Relaxed structures: Fddd Sc2Te3(001) on F-43m BeSe(110)

3 cells of Sc2Te3(001) on 8 of BeSe(110), with [110] along [1-10]; the film is strained by +1.9% and +1.9% in the plane and −0.7% along its normal. The learned potential PET-MAD placed the film on the substrate, for up to three pairs of terminations. DFT then relaxed up to 6 Å on each side of the interface, with the rest of the substrate held and the rest of the film rigid, and the same atoms of each slab alone.

The interface (80 Be, 48 Sc, 80 Se and 72 Te atoms), relaxed in r2SCAN+rVV10:
280
Lattice="7.291 0 0 0 20.622 0 0 0 56" pbc="T T F"
Se 0.002 1.208 7.179
Se 3.648 1.208 7.179
Se 0.002 6.363 7.179
Se 3.648 6.363 7.179
Se 0.002 11.519 7.179
Se 3.648 11.519 7.179
Se 0.002 16.674 7.179
Se 3.648 16.674 7.179
Be 1.825 2.209 7.727
Be 5.47 2.209 7.727
Be 1.825 7.365 7.727
Be 5.47 7.365 7.727
Be 1.825 12.52 7.727
Be 5.47 12.52 7.727
Be 1.825 17.676 7.727
Be 5.47 17.676 7.727
Be 0.003 0.011 9.057
Be 3.648 0.011 9.057
Se 1.824 3.871 9.119
Se 5.47 3.871 9.119
Be 0.003 5.167 9.057
Be 3.648 5.167 9.057
Se 1.824 9.027 9.119
Se 5.47 9.027 9.119
Be 0.003 10.322 9.057
Be 3.648 10.322 9.057
Se 1.824 14.182 9.119
Se 5.47 14.182 9.119
Be 0.003 15.478 9.057
Be 3.648 15.478 9.057
Se 1.824 19.338 9.119
Se 5.47 19.338 9.119
Se 0.001 1.28 10.926
Se 3.646 1.28 10.926
Be 1.824 2.573 10.948
Be 5.47 2.573 10.948
Se 0.001 6.436 10.926
Se 3.646 6.436 10.926
Be 1.824 7.729 10.948
Be 5.47 7.729 10.948
Se 0.001 11.591 10.926
Se 3.646 11.591 10.926
Be 1.824 12.884 10.948
Be 5.47 12.884 10.948
Se 0.001 16.747 10.926
Se 3.646 16.747 10.926
Be 1.824 18.04 10.948
Be 5.47 18.04 10.948
Be 0 0 12.748
Be 3.646 0 12.748
Se 1.823 3.867 12.748
Se 5.468 3.867 12.748
Be 0 5.155 12.748
Be 3.646 5.155 12.748
Se 1.823 9.022 12.748
Se 5.468 9.022 12.748
Be 0 10.311 12.748
Be 3.646 10.311 12.748
Se 1.823 14.178 12.748
Se 5.468 14.178 12.748
Be 0 15.466 12.748
Be 3.646 15.466 12.748
Se 1.823 19.333 12.748
Se 5.468 19.333 12.748
Se 0 1.289 14.57
Se 3.646 1.289 14.57
Be 1.823 2.578 14.57
Be 5.468 2.578 14.57
Se 0 6.444 14.57
Se 3.646 6.444 14.57
Be 1.823 7.733 14.57
Be 5.468 7.733 14.57
Se 0 11.6 14.57
Se 3.646 11.6 14.57
Be 1.823 12.889 14.57
Be 5.468 12.889 14.57
Se 0 16.755 14.57
Se 3.646 16.755 14.57
Be 1.823 18.044 14.57
Be 5.468 18.044 14.57
Be 0 0 16.393
Be 3.646 0 16.393
Se 1.823 3.867 16.393
Se 5.468 3.867 16.393
Be 0 5.155 16.393
Be 3.646 5.155 16.393
Se 1.823 9.022 16.393
Se 5.468 9.022 16.393
Be 0 10.311 16.393
Be 3.646 10.311 16.393
Se 1.823 14.178 16.393
Se 5.468 14.178 16.393
Be 0 15.466 16.393
Be 3.646 15.466 16.393
Se 1.823 19.333 16.393
Se 5.468 19.333 16.393
Se 0 1.289 18.216
Se 3.646 1.289 18.216
Be 1.823 2.578 18.216
Be 5.468 2.578 18.216
Se 0 6.444 18.216
Se 3.646 6.444 18.216
Be 1.823 7.733 18.216
Be 5.468 7.733 18.216
Se 0 11.6 18.216
Se 3.646 11.6 18.216
Be 1.823 12.889 18.216
Be 5.468 12.889 18.216
Se 0 16.755 18.216
Se 3.646 16.755 18.216
Be 1.823 18.044 18.216
Be 5.468 18.044 18.216
Be 3.634 0.015 20.026
Se 5.477 3.836 20.03
Se 1.805 3.865 20.045
Be 3.656 5.135 20.005
Be 7.271 5.158 20.001
Se 1.82 9.027 20.005
Se 5.456 9.042 20.004
Be 3.638 10.314 20.01
Be 7.289 10.312 20.049
Se 1.826 14.175 20.017
Be 3.673 15.435 20.011
Be 7.29 15.459 20.016
Be 0.005 0.018 20.096
Se 5.488 14.14 20.059
Se 1.826 19.318 20.052
Se 5.464 19.345 20.057
Se 3.607 1.372 21.84
Se 3.652 6.462 21.783
Se 7.246 6.526 21.755
Be 1.829 7.735 21.825
Se 3.631 11.6 21.845
Be 1.786 12.868 21.838
Be 1.885 17.966 21.845
Be 1.732 2.616 21.907
Be 5.495 2.584 21.91
Be 5.449 7.816 21.865
Se 0.028 11.533 21.92
Be 5.509 12.807 21.906
Se 3.709 16.713 21.859
Se 7.284 16.78 21.853
Be 5.48 18.101 21.93
Se 0.013 1.253 22.003
Be 7.124 4.981 23.195
Be 3.636 9.922 23.224
Be 7.271 15.135 23.241
Be 3.697 20.35 23.182
Be 3.607 4.91 23.257
Be 3.644 15.087 23.299
Se 5.407 3.826 23.721
Se 1.67 4.007 23.745
Se 1.893 8.793 23.705
Se 5.47 8.984 23.719
Be 0.102 10.062 23.671
Se 1.775 14.099 23.663
Se 1.962 19.166 23.693
Se 5.492 14.032 23.794
Se 5.477 19.382 23.766
Be 0.128 20.469 23.858
Te 0.487 10.669 26.228
Te 6.009 6.63 26.306
Sc 3.17 18.903 26.348
Te 0.723 0.146 26.36
Te 5.463 17.128 26.417
Te 3.393 3.369 26.632
Sc 1.021 4.961 26.591
Sc 5.548 12.38 26.588
Te 3.181 13.827 26.632
Sc 6.877 8.592 28.224
Te 2.098 6.924 28.324
Te 4.42 10.363 28.272
Te 1.939 17.242 28.287
Sc 6.773 18.894 28.293
Te 4.375 20.616 28.272
Sc 4.542 5.215 28.418
Sc 1.976 12.049 28.415
Sc 2.018 1.765 28.463
Te 6.919 3.4 28.462
Te 6.867 13.902 28.505
Sc 4.386 15.534 28.523
Sc 0.841 5.197 30.434
Te 5.758 6.928 30.412
Te 0.713 10.334 30.37
Sc 5.625 12.049 30.423
Te 5.596 17.292 30.45
Sc 3.174 18.951 30.39
Te 0.757 20.584 30.37
Te 3.238 3.51 30.48
Te 3.207 13.729 30.492
Te 4.441 0 32.46
Te 6.848 3.51 32.463
Sc 4.43 5.191 32.48
Te 2.01 6.874 32.46
Te 4.417 10.384 32.463
Sc 2 12.065 32.48
Te 6.871 13.748 32.46
Te 1.987 17.258 32.463
Sc 6.86 18.939 32.48
Te 0.793 0.038 34.493
Sc 5.645 1.753 34.49
Te 3.211 3.476 34.495
Sc 0.786 5.191 34.501
Te 5.654 6.912 34.493
Sc 3.215 8.627 34.49
Te 0.781 10.35 34.495
Sc 5.646 12.064 34.501
Te 3.224 13.787 34.493
Sc 0.784 15.501 34.49
Te 5.642 17.224 34.495
Sc 3.216 18.939 34.501
Te 4.465 0.04 36.526
Te 6.826 3.469 36.529
Sc 4.431 5.192 36.509
Te 2.034 6.914 36.526
Te 4.396 10.343 36.529
Sc 2.001 12.066 36.509
Te 6.895 13.788 36.526
Te 1.966 17.217 36.529
Sc 6.862 18.94 36.509
Te 0.752 0.033 38.596
Sc 5.645 1.754 38.615
Te 3.248 3.48 38.598
Te 5.613 6.907 38.596
Sc 3.215 8.628 38.615
Te 0.818 10.354 38.598
Te 3.182 13.781 38.596
Sc 0.784 15.502 38.615
Te 5.678 17.228 38.598
Te 4.426 0.041 40.63
Sc 2.002 1.755 40.625
Te 6.869 3.474 40.63
Sc 4.43 5.19 40.636
Te 1.996 6.915 40.63
Sc 6.863 8.629 40.625
Te 4.438 10.347 40.63
Sc 1.999 12.064 40.636
Te 6.856 13.789 40.63
Sc 4.433 15.503 40.625
Te 2.008 17.221 40.63
Sc 6.86 18.938 40.636
Sc 5.645 1.754 42.645
Sc 3.214 8.628 42.645
Sc 0.784 15.502 42.645
Te 0.774 0.071 42.662
Te 3.225 3.438 42.665
Te 5.635 6.945 42.662
Te 0.795 10.312 42.665
Te 3.204 13.819 42.662
Te 5.656 17.186 42.665
Te 4.407 0.086 44.743
Sc 1.999 1.753 44.664
Te 6.885 3.423 44.739
Te 1.977 6.96 44.743
Sc 6.86 8.627 44.664
Te 4.455 10.297 44.739
Te 6.837 13.834 44.743
Sc 4.429 15.501 44.664
Te 2.024 17.171 44.739
Te 3.261 3.565 46.639
Te 5.599 6.82 46.642
Te 0.831 10.439 46.639
Te 3.168 13.694 46.642
Te 5.691 17.313 46.639
Te 0.738 20.568 46.642
Sc 5.645 1.755 46.846
Sc 0.782 5.191 46.837
Sc 3.215 8.629 46.846
Sc 5.643 12.064 46.837
Sc 0.784 15.503 46.846
Sc 3.213 18.939 46.837
Sc 1.995 1.758 48.324
Sc 6.856 8.632 48.324
Sc 4.426 15.506 48.324
Te 4.255 0.145 48.853
Te 7.031 3.365 48.854
Te 1.825 7.019 48.853
Te 4.601 10.239 48.854
Te 6.685 13.893 48.853
Te 2.17 17.113 48.854

The strained slab of Fddd Sc2Te3(001) alone (48 Sc and 72 Te atoms), relaxed in r2SCAN+rVV10:
120
Lattice="7.291 0 0 0 20.622 0 0 0 35.84" pbc="T T F"
Te 3.04 3.586 6.636
Te 5.826 6.797 6.636
Te 0.609 10.46 6.636
Te 3.395 13.671 6.635
Te 5.469 17.334 6.636
Te 0.965 20.546 6.635
Sc 0.787 5.191 7.123
Sc 5.648 12.065 7.122
Sc 3.217 18.94 7.122
Sc 2.002 1.755 8.647
Sc 4.433 5.191 8.65
Sc 6.863 8.629 8.647
Sc 2.002 12.065 8.649
Sc 4.432 15.503 8.646
Sc 6.863 18.94 8.649
Te 4.476 0.12 8.823
Te 6.82 3.389 8.824
Te 2.046 6.994 8.824
Te 4.389 10.262 8.823
Te 6.906 13.868 8.823
Te 1.959 17.137 8.823
Te 3.197 3.519 10.742
Te 5.671 6.862 10.742
Te 0.766 10.394 10.742
Te 3.24 13.736 10.741
Te 5.627 17.268 10.742
Te 0.81 20.61 10.742
Sc 0.788 5.191 10.818
Sc 5.648 12.065 10.818
Sc 3.218 18.939 10.818
Te 4.446 -0.001 12.819
Te 6.853 3.509 12.822
Sc 4.435 5.19 12.839
Te 2.015 6.873 12.819
Te 4.422 10.383 12.822
Sc 2.005 12.064 12.839
Te 6.876 13.747 12.819
Te 1.992 17.257 12.822
Sc 6.865 18.938 12.839
Sc 5.65 1.752 14.849
Sc 3.22 8.626 14.849
Sc 0.79 15.5 14.849
Te 0.798 0.038 14.852
Te 3.216 3.475 14.854
Sc 0.791 5.19 14.86
Te 5.659 6.912 14.852
Te 0.786 10.349 14.854
Sc 5.651 12.064 14.86
Te 3.229 13.786 14.852
Te 5.647 17.223 14.854
Sc 3.221 18.938 14.86
Te 4.47 0.039 16.885
Te 6.832 3.468 16.888
Sc 4.436 5.191 16.868
Te 2.039 6.913 16.885
Te 4.401 10.342 16.888
Sc 2.006 12.065 16.868
Te 6.9 13.787 16.885
Te 1.971 17.216 16.888
Sc 6.867 18.939 16.868
Te 0.757 0.032 18.955
Sc 5.65 1.754 18.974
Te 3.253 3.479 18.956
Te 5.618 6.906 18.955
Sc 3.22 8.627 18.974
Te 0.823 10.353 18.956
Te 3.188 13.78 18.955
Sc 0.79 15.502 18.974
Te 5.684 17.227 18.956
Te 4.431 0.04 20.989
Sc 2.007 1.754 20.983
Te 6.874 3.473 20.988
Sc 4.435 5.189 20.995
Te 2.001 6.914 20.989
Sc 6.868 8.628 20.983
Te 4.443 10.347 20.988
Sc 2.004 12.063 20.995
Te 6.861 13.788 20.989
Sc 4.438 15.502 20.983
Te 2.013 17.221 20.988
Sc 6.865 18.938 20.995
Te 0.779 0.07 23.021
Sc 5.65 1.753 23.004
Te 3.23 3.437 23.024
Te 5.64 6.944 23.021
Sc 3.219 8.627 23.004
Te 0.8 10.311 23.024
Te 3.21 13.818 23.021
Sc 0.789 15.501 23.004
Te 5.661 17.185 23.024
Sc 2.004 1.752 25.023
Sc 6.865 8.627 25.023
Sc 4.434 15.501 25.023
Te 4.412 0.085 25.102
Te 6.89 3.422 25.098
Te 1.982 6.959 25.102
Te 4.46 10.296 25.098
Te 6.842 13.833 25.102
Te 2.029 17.17 25.098
Te 3.266 3.564 26.998
Te 5.604 6.819 27.001
Te 0.836 10.438 26.998
Te 3.173 13.693 27.001
Te 5.696 17.312 26.998
Te 0.743 20.567 27.001
Sc 5.65 1.754 27.205
Sc 0.787 5.19 27.196
Sc 3.22 8.628 27.205
Sc 5.648 12.064 27.196
Sc 0.79 15.502 27.205
Sc 3.218 18.938 27.196
Sc 2 1.757 28.683
Sc 6.861 8.631 28.683
Sc 4.431 15.505 28.683
Te 4.26 0.144 29.212
Te 7.036 3.364 29.213
Te 1.83 7.018 29.212
Te 4.606 10.238 29.213
Te 6.69 13.892 29.212
Te 2.175 17.112 29.213
